Relaxed surfaces of MgMoO4 (C2/m)

Miller indices refer to the conventional cell with roughly a = 10.2 Å, b = 9.3 Å, c = 7.0 Å, beta = 107.0°. A slab's termination, or an adsorbate's site, needn't be the most stable one. Unless it was free, the lattice is the bulk crystal's, which may come from another functional.

A (110) slab with H2O added as an adsorbate (H2Mg8Mo8O33), relaxed in r2SCAN+rVV10 with the first 34 atoms held:
51
Lattice="6.8988 0 0 -1.558 6.8526 0 0 0 26.5222" pbc="T T F"
O 0.671 4.183 6.168
O 5.902 1.892 6.335
O 1.027 0.154 6.359
O 4.765 4.718 6.496
Mg 1.055 2.231 6.6
O 3.064 2.449 6.557
O 2.303 6.421 6.589
Mg 4.314 6.683 6.743
Mo 0.708 5.776 6.918
Mo 4.65 3.034 7.01
O 1.171 2.371 8.581
O 0.442 5.566 8.634
O 5.572 0.004 8.706
O 4.895 3.005 8.736
Mo 1.473 2.375 10.292
Mo 3.799 6.477 10.39
O 2.239 5.762 10.65
O 3.053 2.963 10.677
Mg 5.052 3.176 10.748
O 5.065 5.228 10.692
Mg 0.213 5.591 10.671
O 1.363 0.716 10.87
O 0.246 3.497 11.07
O 5.351 1.214 11.235
O -0.01 5.638 12.787
O 5.094 3.356 12.952
O 3.978 6.137 13.152
O 0.276 1.624 13.33
Mg 0.289 3.676 13.275
O 2.288 3.89 13.345
O 3.102 1.09 13.373
Mg 5.128 1.262 13.351
Mo 1.542 0.375 13.633
Mo 3.868 4.478 13.73
O 1.343 0 15.32
O 0.389 3.815 15.271
O 4.86 1.3 15.367
O 4.167 4.489 15.445
Mo 0.671 3.821 16.989
Mo 4.623 1.073 17.08
Mg 1.036 0.183 17.27
O 2.255 4.438 17.391
O 3.039 0.43 17.476
Mg 4.286 4.657 17.494
O 0.613 2.15 17.562
O 4.331 6.737 17.613
O -0.547 4.976 17.687
O 4.704 2.655 17.85
O 3.992 4.553 19.628
H 4.149 3.6 19.689
H 3.044 4.663 19.757
